Relaxed crystal structures

SrCa2Sb2 (P-3m1), relaxed in r2SCAN+rVV10:
{"group": "P-3m1", "cell": {"a": 5.117, "c": 7.924}, "sites": [["Sr", "1a", 0, 0, 0], ["Ca", "2d", "1/3", "2/3", 0.3538], ["Sb", "2d", "1/3", "2/3", 0.7624]]}

Ca2MgSb2 (P-3m1), relaxed in r2SCAN+rVV10:
{"group": "P-3m1", "cell": {"a": 5.172, "c": 6.539}, "sites": [["Mg", "1a", 0, 0, 0], ["Ca", "2d", "1/3", "2/3", 0.2964], ["Sb", "2d", "1/3", "2/3", 0.7881]]}

Ba2CaSb2 (P-3m1), relaxed in r2SCAN+rVV10:
{"group": "P-3m1", "cell": {"a": 5.662, "c": 7.306}, "sites": [["Ca", "1a", 0, 0, 0], ["Ba", "2d", "1/3", "2/3", 0.3034], ["Sb", "2d", "1/3", "2/3", 0.8042]]}

Na2ThSb2 (P-3m1), relaxed in r2SCAN:
{"group": "P-3m1", "cell": {"a": 4.78, "c": 8.028}, "sites": [["Th", "1a", 0, 0, 0], ["Na", "2d", "1/3", "2/3", 0.3788], ["Sb", "2d", "1/3", "2/3", 0.7905]]}

K2ThSb2 (P-3m1), relaxed in r2SCAN+rVV10:
{"group": "P-3m1", "cell": {"a": 4.894, "c": 8.937}, "sites": [["Th", "1a", 0, 0, 0], ["K", "2d", "1/3", "2/3", 0.3795], ["Sb", "2d", "1/3", "2/3", 0.8194]]}

Ca2PbSb2 (P-3m1), relaxed in r2SCAN:
{"group": "P-3m1", "cell": {"a": 5.406, "c": 6.58}, "sites": [["Pb", "1a", 0, 0, 0], ["Ca", "2d", "1/3", "2/3", 0.2823], ["Sb", "2d", "1/3", "2/3", 0.7677]]}
